Relaxed structures from a DFT study of these cases:
- V (Im-3m)
- pseudomorphic V on bare TaC(100)

They can include metastable forms and reference structures, such as a clean host or a free molecule. Learned potentials proposed many of the starting structures, and made any amorphous part.

Whole layers (C8Ta8V, net moment 4.2 μB), relaxed in r2SCAN+rVV10 with the first 4 atoms held:
17
Lattice="2.6203 -1.7468 0 1.7468 2.6203 0 0 0 37.6" pbc="T T F"
Ta 0 0 2
C 2.184 0.437 2
C 0 0 4.227
Ta 2.184 0.437 4.227
Ta 0 0 6.464
C 2.184 0.437 6.452
C 0 0 8.663
Ta 2.184 0.437 8.702
Ta 0 0 10.882
C 2.184 0.437 10.926
C 0 0 13.127
Ta 2.184 0.437 13.142
Ta 0 0 15.347
C 2.184 0.437 15.382
Ta 2.184 0.437 17.524
C 0 0 17.634
V 2.184 0.437 20.425

Whole layers (C8Ta8V, net moment 2.8 μB), relaxed in r2SCAN+rVV10 with the first 4 atoms held:
17
Lattice="2.6203 -1.7468 0 1.7468 2.6203 0 0 0 37.6" pbc="T T F"
Ta 0 0 2
C 2.184 0.437 2
C 0 0 4.227
Ta 2.184 0.437 4.227
Ta 0 0 6.444
C 2.184 0.437 6.456
C 0 0 8.65
Ta 2.183 0.437 8.711
Ta 0 0 10.883
C 2.183 0.437 10.912
C 0 0 13.131
Ta 2.183 0.437 13.103
Ta 2.62 -1.747 15.386
C 2.183 0.437 15.353
Ta 2.183 0.437 17.541
C 2.62 -1.747 17.56
V 0 0 19.554

Whole layers (C8Ta8V, net moment 1.9 μB), relaxed in PBEsol with the first 4 atoms held:
17
Lattice="2.6203 -1.7468 0 1.7468 2.6203 0 0 0 37.6" pbc="T T F"
Ta 0 0 2
C 2.184 0.437 2
C 0 0 4.227
Ta 2.184 0.437 4.227
Ta 0 0 6.431
C 2.184 0.437 6.444
C 0 0 8.632
Ta 2.184 0.437 8.684
Ta 0 0 10.856
C 2.184 0.437 10.878
C 0 0 13.091
Ta 2.184 0.437 13.065
Ta 0 0 15.33
C 2.184 0.437 15.299
C 0 0 17.502
Ta 2.184 0.437 17.477
V 0 0 19.411

Whole layers (C8Ta8V, net moment 1.9 μB), relaxed in rev-vdW-DF2 with the first 4 atoms held:
17
Lattice="2.6203 -1.7468 0 1.7468 2.6203 0 0 0 37.6" pbc="T T F"
Ta 0 0 2
C 2.184 0.437 2
C 0 0 4.227
Ta 2.184 0.437 4.227
Ta 0 0 6.447
C 2.184 0.437 6.464
C 0 0 8.664
Ta 2.184 0.437 8.723
Ta 0 0 10.907
C 2.184 0.437 10.929
Ta 2.184 0.437 13.128
C 0 0 13.159
Ta 0 0 15.417
C 2.184 0.437 15.381
C 0 0 17.601
Ta 2.184 0.437 17.578
V 0 0 19.532

Whole layers (C8Ta8V, net moment 2.1 μB), relaxed in RPBE with the first 4 atoms held:
17
Lattice="2.6203 -1.7468 0 1.7468 2.6203 0 0 0 37.6" pbc="T T F"
Ta 0 0 2
C 2.184 0.437 2
C 0 0 4.227
Ta 2.184 0.437 4.227
Ta 0 0 6.469
C 2.184 0.437 6.49
C 0 0 8.707
Ta 2.184 0.437 8.772
Ta 0 0 10.971
C 2.184 0.437 10.996
C 0 0 13.248
Ta 2.184 0.437 13.213
Ta 0 0 15.532
C 2.184 0.437 15.488
C 0 0 17.735
Ta 2.184 0.437 17.705
V 0 0 19.693

Whole layers (C8Ta8V2, net moment 0.5 μB), relaxed in r2SCAN+rVV10 with the first 4 atoms held:
18
Lattice="2.6203 -1.7468 0 1.7468 2.6203 0 0 0 37.6" pbc="T T F"
Ta 0 0 2
C 2.184 0.437 2
C 0 0 4.227
Ta 2.184 0.437 4.227
Ta 0 0 6.437
C 2.184 0.437 6.456
C 0 0 8.648
Ta 2.184 0.437 8.71
Ta 0 0 10.889
C 2.184 0.437 10.901
C 0 0 13.131
Ta 2.184 0.437 13.086
Ta 0 0 15.374
C 2.184 0.437 15.353
C 0 0 17.538
Ta 2.184 0.437 17.584
V 0 0 19.524
V 2.184 0.437 20.633

Whole layers (C8Ta8V2, net moment 0.5 μB), relaxed in r2SCAN+rVV10 with the first 4 atoms held:
18
Lattice="2.6203 -1.7468 0 1.7468 2.6203 0 0 0 37.6" pbc="T T F"
Ta 0 0 2
C 2.184 0.437 2
C 0 0 4.227
Ta 2.184 0.437 4.227
Ta 0 0 6.463
C 2.184 0.437 6.452
C 0 0 8.663
Ta 2.184 0.437 8.704
Ta 0 0 10.88
C 2.184 0.437 10.926
C 0 0 13.132
Ta 2.184 0.437 13.147
C 2.184 0.437 15.34
Ta 0 0 15.368
Ta 2.183 0.437 17.47
C 2.619 -1.746 17.791
V 0.873 1.31 19.657
V 1.309 -0.873 21.023

Whole layers (C8Ta8V2), relaxed in PBEsol with the first 4 atoms held:
18
Lattice="2.6203 -1.7468 0 1.7468 2.6203 0 0 0 37.6" pbc="T T F"
Ta 0 0 2
C 2.184 0.437 2
C 0 0 4.227
Ta 2.184 0.437 4.227
Ta 0 0 6.426
C 2.184 0.437 6.443
C 0 0 8.63
Ta 2.184 0.437 8.68
Ta 0 0 10.86
C 2.184 0.437 10.867
Ta 2.184 0.437 13.05
C 0 0 13.087
Ta 0 0 15.309
C 2.184 0.437 15.301
C 0 0 17.48
Ta 2.184 0.437 17.512
V 0 0 19.454
V 2.184 0.437 20.505

Whole layers (C8Ta8V2), relaxed in rev-vdW-DF2 with the first 4 atoms held:
18
Lattice="2.6203 -1.7468 0 1.7468 2.6203 0 0 0 37.6" pbc="T T F"
Ta 0 0 2
C 2.184 0.437 2
C 0 0 4.227
Ta 2.184 0.437 4.227
Ta 0 0 6.442
C 2.184 0.437 6.463
C 0 0 8.662
Ta 2.184 0.437 8.718
Ta 0 0 10.91
C 2.184 0.437 10.918
Ta 2.184 0.437 13.111
C 0 0 13.154
Ta 0 0 15.395
C 2.184 0.437 15.382
C 0 0 17.578
Ta 2.184 0.437 17.612
V 0 0 19.569
V 2.184 0.437 20.639

Whole layers (C8Ta8V2), relaxed in RPBE with the first 4 atoms held:
18
Lattice="2.6203 -1.7468 0 1.7468 2.6203 0 0 0 37.6" pbc="T T F"
Ta 0 0 2
C 2.184 0.437 2
C 0 0 4.227
Ta 2.184 0.437 4.227
Ta 0 0 6.463
C 2.184 0.437 6.489
C 0 0 8.705
Ta 2.184 0.437 8.769
Ta 0 0 10.975
C 2.184 0.437 10.985
C 0 0 13.245
Ta 2.184 0.437 13.195
Ta 0 0 15.514
C 2.184 0.437 15.49
C 0 0 17.712
Ta 2.184 0.437 17.74
V 0 0 19.727
V 2.184 0.437 20.849

Whole layers (C8Ta8V3, net moment 0.2 μB), relaxed in r2SCAN+rVV10 with the first 4 atoms held:
19
Lattice="2.6203 -1.7468 0 1.7468 2.6203 0 0 0 37.6" pbc="T T F"
Ta 0 0 2
C 2.184 0.437 2
C 0 0 4.227
Ta 2.184 0.437 4.227
Ta 0 0 6.44
C 2.184 0.437 6.458
C 0 0 8.649
Ta 2.184 0.437 8.713
Ta 0 0 10.887
C 2.184 0.437 10.908
C 0 0 13.134
Ta 2.184 0.437 13.093
Ta 0 0 15.383
C 2.184 0.437 15.351
C 0 0 17.552
Ta 2.184 0.437 17.561
V 0 0 19.548
V 2.184 0.437 20.876
V 2.62 -1.746 22.137

Whole layers (C8Ta8V3, net moment 2 μB), relaxed in r2SCAN+rVV10 with the first 4 atoms held:
19
Lattice="2.6203 -1.7468 0 1.7468 2.6203 0 0 0 37.6" pbc="T T F"
Ta 0 0 2
C 2.184 0.437 2
C 0 0 4.227
Ta 2.184 0.437 4.227
Ta 0 0 6.463
C 2.184 0.437 6.453
C 0.001 0 8.662
Ta 2.184 0.436 8.707
Ta 0.001 -0.001 10.879
C 2.184 0.436 10.929
C 0.001 -0.001 13.136
Ta 2.184 0.436 13.148
C 2.184 0.436 15.335
Ta 0.001 -0.001 15.376
Ta 2.184 0.436 17.463
C 0.001 -0.001 17.829
V 0.875 1.309 19.649
V 1.311 -0.874 20.989
V 0.875 1.309 22.414

Whole layers (C8Ta8V3), relaxed in PBEsol with the first 4 atoms held:
19
Lattice="2.6203 -1.7468 0 1.7468 2.6203 0 0 0 37.6" pbc="T T F"
Ta 0 0 2
C 2.184 0.437 2
C 0 0 4.227
Ta 2.184 0.437 4.227
Ta 0 0 6.428
C 2.184 0.437 6.444
C 0 0 8.631
Ta 2.184 0.437 8.684
Ta 0 0 10.858
C 2.184 0.437 10.875
C 0 0 13.091
Ta 2.184 0.437 13.058
Ta 0 0 15.319
C 2.184 0.437 15.3
C 0 0 17.494
Ta 2.183 0.437 17.49
V 0 0 19.475
V 2.184 0.437 20.78
V 2.62 -1.747 22.006

Whole layers (C8Ta8V3), relaxed in rev-vdW-DF2 with the first 4 atoms held:
19
Lattice="2.6203 -1.7468 0 1.7468 2.6203 0 0 0 37.6" pbc="T T F"
Ta 0 0 2
C 2.184 0.437 2
C 0 0 4.227
Ta 2.184 0.437 4.227
Ta 0 0 6.445
C 2.184 0.437 6.465
C 0 0 8.663
Ta 2.184 0.437 8.722
Ta 0 0 10.908
C 2.184 0.437 10.926
Ta 2.184 0.437 13.121
C 0 0 13.159
Ta 0 0 15.406
C 2.183 0.437 15.382
C 0 0 17.593
Ta 2.184 0.437 17.592
V 0 0 19.591
V 2.183 0.436 20.904
V 2.62 -1.747 22.148

Whole layers (C8Ta8V3), relaxed in RPBE with the first 4 atoms held:
19
Lattice="2.6203 -1.7468 0 1.7468 2.6203 0 0 0 37.6" pbc="T T F"
Ta 0 0 2
C 2.184 0.437 2
C 0 0 4.227
Ta 2.184 0.437 4.227
Ta 0 0 6.466
C 2.184 0.437 6.491
C 0 0 8.706
Ta 2.184 0.437 8.773
Ta 0 0 10.973
C 2.184 0.437 10.993
C 0 0 13.248
Ta 2.184 0.437 13.204
Ta 0 0 15.522
C 2.184 0.437 15.489
C 0 0 17.729
Ta 2.184 0.437 17.718
V 0 0 19.748
V 2.184 0.437 21.098
V 2.62 -1.747 22.371
